Relaxed point defects in Y2Ge2O7 (Fd-3m)

Each is one defect in a periodic cell, named by the atoms that it adds and removes. Nearby atoms may have rearranged, and its site needn't be the most stable one. Unless it was free, the lattice is the bulk crystal's, which may come from another functional.

Ir in place of one Ge atom (Ge15IrO56Y16, charge -1), loosely relaxed in r2SCAN:
88
Lattice="0 9.9153 0 -9.9153 0 0 0 0 9.9153" pbc="T T T"
Y -9.913 0.002 0.001
Y -7.431 2.484 0.007
Ge -2.474 2.474 -0.001
Ge 0 4.958 -0.001
Ge -7.441 7.442 -0.001
O -1.225 3.71 0.762
O -6.205 8.691 0.762
O -8.675 1.24 1.237
O -5.722 1.244 1.244
O -1.707 1.239 1.238
O -3.719 3.228 1.209
O -8.672 4.194 1.243
O -6.688 6.197 1.209
O -3.719 6.199 1.22
O -0.764 6.205 1.224
O -8.676 8.209 1.239
O -3.71 9.153 1.224
O -6.182 3.734 1.738
O -1.239 8.676 1.706
Y -7.432 0.01 2.482
Ge -2.474 0 2.473
Y -9.905 2.483 2.481
Ge -4.935 2.477 2.477
Ge -7.438 4.98 2.477
Y -2.483 4.959 2.479
Y -4.958 7.434 2.481
Ge 0 7.441 2.473
O -3.719 1.209 3.227
O -8.706 6.196 3.228
O -1.225 0.763 3.708
O -6.182 1.738 3.733
O -4.056 3.65 3.65
O -8.179 3.733 3.732
O -1.222 3.717 3.716
O -6.266 5.859 3.65
O -1.209 6.688 3.718
O -9.153 8.691 3.709
O -6.198 8.696 3.716
O -3.227 8.706 3.718
O -3.651 6.264 4.057
O -8.672 1.243 4.192
Ge -2.478 7.437 4.936
Y -4.957 0.001 4.958
Ge 0 0 4.957
Ge -7.439 2.477 4.979
Y -2.483 2.48 4.958
Ir -4.96 4.955 4.956
Y 0 4.958 4.957
Y -7.433 7.436 4.957
O -1.244 8.672 5.72
O -6.266 3.65 5.857
O -6.688 1.209 6.196
O -3.718 1.222 6.197
O -0.764 1.225 6.205
O -8.707 3.228 6.196
O -8.693 6.198 6.198
O -1.736 6.182 6.181
O -3.734 8.178 6.181
O -8.691 9.152 6.205
O -3.65 4.058 6.264
O -5.858 6.265 6.263
O -1.209 3.719 6.687
O -6.197 8.707 6.687
Ge -7.442 0 7.441
Y -4.958 2.482 7.434
Ge 0 2.474 7.441
Ge -2.477 4.937 7.437
Y -7.431 4.956 7.435
Ge -4.98 7.438 7.437
Y -0.01 7.432 7.431
Y -2.486 9.907 7.429
O -8.677 1.239 8.208
O -3.735 6.182 8.176
O -6.206 0.763 8.689
O -1.24 1.706 8.675
O -9.153 3.71 8.689
O -6.198 3.716 8.695
O -3.227 3.719 8.705
O -1.243 5.722 8.671
O -6.197 6.688 8.705
O -8.209 8.676 8.675
O -4.194 8.672 8.671
O -1.24 8.677 8.677
O -3.71 1.225 9.151
O -8.691 6.206 9.151
Ge -4.958 0 9.914
Y -4.958 4.957 9.914
Y -2.486 7.43 9.907

Ir in place of one Ge atom (Ge15IrO56Y16, charge +1, atomic moments summing to 1.9 μB), loosely relaxed in r2SCAN:
88
Lattice="0 9.9153 0 -9.9153 0 0 0 0 9.9153" pbc="T T T"
Y -9.914 0.002 0
Ge -4.958 0 -0.001
Ge -2.475 2.475 0
Ge -7.441 7.44 -0.001
Y -2.475 7.44 0.003
O -1.238 3.719 0.755
O -6.196 8.678 0.755
O -8.675 1.24 1.238
O -5.731 1.234 1.233
O -1.714 1.241 1.24
O -3.718 3.237 1.236
O -8.682 4.185 1.233
O -6.679 6.198 1.236
O -3.718 6.198 1.237
O -0.756 6.197 1.237
O -8.675 8.201 1.24
O -3.719 9.159 1.237
O -6.189 3.727 1.733
O -1.24 8.675 1.714
Y -2.431 4.958 2.428
Y -4.959 7.486 2.429
Ge -2.476 0.001 2.474
Ge -4.962 2.453 2.452
Y -0.002 2.474 2.473
Ge -7.463 4.955 2.453
Ge 0 7.44 2.474
Y -7.441 9.913 2.474
O -3.718 1.236 3.236
O -8.68 6.197 3.236
O -1.238 0.756 3.718
O -6.19 1.733 3.726
O -8.183 3.726 3.726
O -4.141 3.688 3.688
O -1.239 3.717 3.716
O -6.227 5.774 3.688
O -1.236 6.679 3.717
O -9.16 8.678 3.718
O -6.198 8.678 3.716
O -3.237 8.679 3.716
O -3.689 6.225 4.141
O -8.682 1.234 4.183
Y -4.958 0 4.957
Ge 0 0 4.957
Y -2.431 2.429 4.958
Ge -7.463 2.453 4.954
Ir -4.959 4.957 4.956
Y 0 4.958 4.957
Y -7.484 7.487 4.956
Ge -2.454 7.462 4.96
O -1.234 8.682 5.729
O -6.228 3.69 5.773
O -6.679 1.237 6.197
O -3.718 1.238 6.198
O -0.757 1.237 6.196
O -8.68 3.237 6.197
O -3.689 4.142 6.225
O -8.676 6.198 6.198
O -5.774 6.227 6.225
O -1.732 6.189 6.188
O -3.726 8.183 6.188
O -8.678 9.158 6.196
O -1.236 3.718 6.678
O -6.198 8.68 6.679
Ge -7.441 0 7.439
Y -2.475 0.003 7.439
Ge 0 2.475 7.439
Y -9.914 7.441 7.441
Y -4.958 2.43 7.486
Y -7.484 4.955 7.486
Ge -2.454 4.961 7.461
Ge -4.955 7.463 7.461
O -8.676 1.24 8.201
O -3.727 6.188 8.181
O -6.197 0.755 8.677
O -1.241 1.714 8.674
O -9.16 3.719 8.677
O -6.198 3.717 8.678
O -3.237 3.717 8.678
O -1.234 5.731 8.68
O -6.198 6.679 8.678
O -8.201 8.675 8.674
O -4.184 8.682 8.681
O -1.239 8.677 8.677
O -3.719 1.238 9.158
O -8.678 6.197 9.158
Y -7.441 2.475 9.911
Y -4.958 4.957 9.913
Ge 0 4.958 9.914

Ir in place of one Ge atom (Ge15IrO56Y16, charge +3, atomic moments summing to 1.9 μB), loosely relaxed in r2SCAN:
88
Lattice="0 9.9153 0 -9.9153 0 0 0 0 9.9153" pbc="T T T"
Ge -2.474 2.474 0
Ge -7.442 7.442 -0.001
Y -2.465 7.451 0.015
O -1.245 3.724 0.746
O -6.192 8.67 0.747
O -8.677 1.239 1.235
O -5.744 1.223 1.223
O -1.718 1.243 1.241
O -3.718 3.238 1.248
O -8.693 4.172 1.223
O -6.678 6.198 1.249
O -0.753 6.188 1.246
O -8.673 8.197 1.242
O -3.728 9.163 1.246
O -3.718 6.198 1.255
O -6.193 3.723 1.726
O -1.242 8.673 1.716
Ge -4.979 2.427 2.421
Ge -7.489 4.937 2.421
Y -2.397 4.945 2.385
Y -4.971 7.52 2.385
Y -0.022 2.463 2.456
Ge -0.003 7.44 2.47
Y -7.453 9.895 2.456
Ge -2.476 9.913 2.47
O -3.724 1.24 3.234
O -8.674 6.192 3.234
O -1.249 0.746 3.725
O -6.193 1.732 3.721
O -8.184 3.724 3.721
O -4.216 3.693 3.716
O -1.251 3.716 3.715
O -6.222 5.699 3.716
O -1.258 6.679 3.722
O -9.169 8.666 3.725
O -6.2 8.664 3.715
O -3.237 8.657 3.721
O -8.694 1.222 4.163
O -3.71 6.203 4.236
Ge -7.495 2.421 4.927
Y -4.958 0 4.957
Ge 0 0 4.957
Y -2.398 2.399 4.956
Ir -4.957 4.959 4.959
Y 0 4.958 4.957
Y -7.517 7.517 4.958
Ge -2.422 7.494 4.986
O -6.206 3.713 5.676
O -1.222 8.693 5.749
O -0.747 1.249 6.188
O -6.678 1.258 6.192
O -3.716 1.251 6.199
O -8.658 3.237 6.192
O -3.693 4.215 6.198
O -8.665 6.199 6.2
O -5.701 6.223 6.199
O -1.732 6.192 6.192
O -3.723 8.184 6.192
O -8.666 9.169 6.188
O -1.241 3.724 6.681
O -6.192 8.675 6.68
Ge -7.441 0.003 7.443
Ge -9.913 2.475 7.443
Y -2.462 0.02 7.458
Y -4.946 2.397 7.53
Y -7.517 4.969 7.529
Ge -2.428 4.979 7.492
Y -9.895 7.454 7.458
Ge -4.937 7.488 7.492
O -8.673 1.242 8.198
O -3.723 6.193 8.189
O -6.188 0.752 8.668
O -1.243 1.719 8.672
O -9.164 3.728 8.668
O -6.198 3.718 8.658
O -3.237 3.718 8.665
O -1.223 5.744 8.691
O -6.198 6.679 8.666
O -8.197 8.673 8.672
O -4.172 8.693 8.691
O -1.239 8.677 8.678
O -3.724 1.245 9.167
O -8.67 6.192 9.167
Ge -4.958 0 9.914
Y -0.001 -0.001 9.914
Y -7.45 2.466 9.897
Y -4.959 4.957 9.913
Ge 0 4.958 9.914

Ir in place of one Ge atom (Ge15IrO56Y16, atomic moments summing to 1 μB), loosely relaxed in r2SCAN:
88
Lattice="0 9.9153 0 -9.9153 0 0 0 0 9.9153" pbc="T T T"
Y -0.002 0.003 -0.001
Y -7.438 2.481 0.003
Ge -7.445 7.447 0.004
O -1.234 3.714 0.756
O -6.203 8.686 0.764
O -8.677 1.24 1.236
O -5.726 1.241 1.238
O -1.715 1.238 1.236
O -3.72 3.229 1.211
O -8.677 4.193 1.237
O -6.685 6.202 1.231
O -3.721 6.199 1.233
O -0.763 6.2 1.232
O -8.68 8.207 1.243
O -3.719 9.152 1.23
O -6.185 3.733 1.734
O -1.243 8.673 1.708
Y -2.463 4.946 2.45
Y -7.438 0.007 2.477
Y -9.911 2.479 2.474
Ge -4.945 2.468 2.465
Ge -7.452 4.967 2.466
Ge -0.005 7.439 2.476
Y -4.964 7.455 2.46
Ge -2.477 9.911 2.471
O -3.721 1.212 3.227
O -8.696 6.198 3.232
O -1.234 0.758 3.71
O -6.186 1.736 3.728
O -8.187 3.729 3.725
O -4.085 3.652 3.661
O -1.226 3.717 3.714
O -6.265 5.81 3.696
O -1.231 6.682 3.718
O -9.16 8.685 3.714
O -6.202 8.686 3.717
O -3.238 8.682 3.714
O -3.667 6.221 4.113
O -8.678 1.24 4.188
Y -2.459 2.452 4.946
Y -4.962 0.001 4.957
Ge -0.003 0.002 4.957
Ge -7.452 2.469 4.961
Ir -4.959 4.959 4.956
Y -0.001 4.962 4.959
Y -7.464 7.466 4.967
Ge -2.47 7.451 4.952
O -1.243 8.68 5.725
O -6.254 3.698 5.799
O -6.683 1.238 6.199
O -3.721 1.233 6.195
O -0.761 1.235 6.198
O -8.69 3.237 6.196
O -3.656 4.109 6.218
O -8.694 6.204 6.2
O -1.735 6.19 6.188
O -3.735 8.183 6.186
O -8.687 9.163 6.203
O -5.836 6.267 6.252
O -1.224 3.723 6.68
O -6.2 8.708 6.686
Ge -7.444 0.01 7.443
Ge -0.002 2.48 7.438
Ge -2.469 4.953 7.447
Y -0.007 7.44 7.438
Ge -4.977 7.452 7.448
Y -2.483 9.913 7.434
Y -4.956 2.464 7.455
Y -7.461 4.974 7.459
O -8.678 1.247 8.204
O -3.737 6.187 8.177
O -6.201 0.769 8.683
O -1.242 1.712 8.671
O -9.157 3.72 8.681
O -6.201 3.721 8.681
O -3.236 3.717 8.682
O -1.243 5.728 8.676
O -6.201 6.689 8.702
O -8.207 8.681 8.677
O -4.194 8.678 8.675
O -1.244 8.679 8.678
O -3.718 1.233 9.15
O -8.687 6.206 9.158
Ge -4.961 0.002 9.914
Ge -2.476 2.474 9.909
Y -4.959 4.961 9.914
Ge -0.003 4.96 9.914
Y -2.485 7.436 9.912

Ir in place of one Ge atom (Ge15IrO56Y16, charge +2, atomic moments summing to 2.8 μB), loosely relaxed in r2SCAN:
88
Lattice="0 9.9153 0 -9.9153 0 0 0 0 9.9153" pbc="T T T"
Ge -4.958 0 -0.001
Ge -2.476 2.475 0
Ge 0 4.958 -0.001
Ge -7.44 7.44 -0.001
Y -2.466 7.449 0.012
O -1.245 3.724 0.751
O -6.192 8.671 0.752
O -8.677 1.239 1.236
O -5.741 1.226 1.224
O -1.717 1.242 1.241
O -3.721 3.237 1.244
O -8.69 4.174 1.225
O -6.678 6.195 1.244
O -3.717 6.199 1.247
O -0.753 6.192 1.244
O -8.673 8.199 1.241
O -3.725 9.163 1.244
O -6.194 3.722 1.727
O -1.241 8.675 1.718
Ge -4.975 2.433 2.433
Ge -7.482 4.94 2.433
Y -2.41 4.956 2.409
Y -4.959 7.505 2.411
Ge -2.476 0.001 2.474
Y -0.013 2.468 2.466
Ge 0 7.439 2.474
Y -7.448 9.903 2.466
O -3.722 1.244 3.236
O -8.671 6.194 3.236
O -1.245 0.753 3.723
O -6.195 1.727 3.72
O -8.189 3.72 3.72
O -4.197 3.702 3.7
O -1.248 3.716 3.716
O -6.214 5.718 3.7
O -1.245 6.68 3.72
O -9.163 8.671 3.723
O -6.2 8.667 3.716
O -3.236 8.671 3.72
O -8.691 1.225 4.173
O -3.702 6.214 4.198
Ge -7.483 2.433 4.939
Y -4.959 -0.001 4.956
Ge 0 0.001 4.957
Y -2.411 2.412 4.956
Ir -4.958 4.958 4.957
Y -0.001 4.957 4.956
Y -7.503 7.505 4.957
Ge -2.434 7.483 4.975
O -6.214 3.702 5.715
O -1.225 8.69 5.739
O -6.679 1.244 6.193
O -3.717 1.248 6.198
O -0.754 1.245 6.191
O -8.671 3.237 6.193
O -3.701 4.197 6.214
O -8.668 6.199 6.198
O -5.719 6.214 6.214
O -1.726 6.195 6.193
O -3.721 8.189 6.194
O -8.671 9.162 6.191
O -1.245 3.721 6.678
O -6.194 8.671 6.679
Ge -7.44 0 7.439
Y -2.466 0.011 7.449
Ge 0 2.475 7.439
Y -9.904 7.45 7.449
Y -4.959 2.412 7.505
Y -7.503 4.957 7.506
Ge -2.434 4.976 7.481
Ge -4.94 7.482 7.481
O -8.675 1.241 8.197
O -3.722 6.194 8.188
O -6.192 0.752 8.67
O -1.242 1.718 8.673
O -9.164 3.724 8.67
O -6.199 3.716 8.667
O -3.237 3.721 8.67
O -1.226 5.741 8.689
O -6.194 6.679 8.67
O -8.197 8.674 8.673
O -4.175 8.69 8.689
O -1.239 8.677 8.678
O -3.724 1.245 9.161
O -8.67 6.192 9.162
Y -0.001 -0.001 9.914
Y -7.448 2.468 9.899
Y -4.959 4.956 9.913
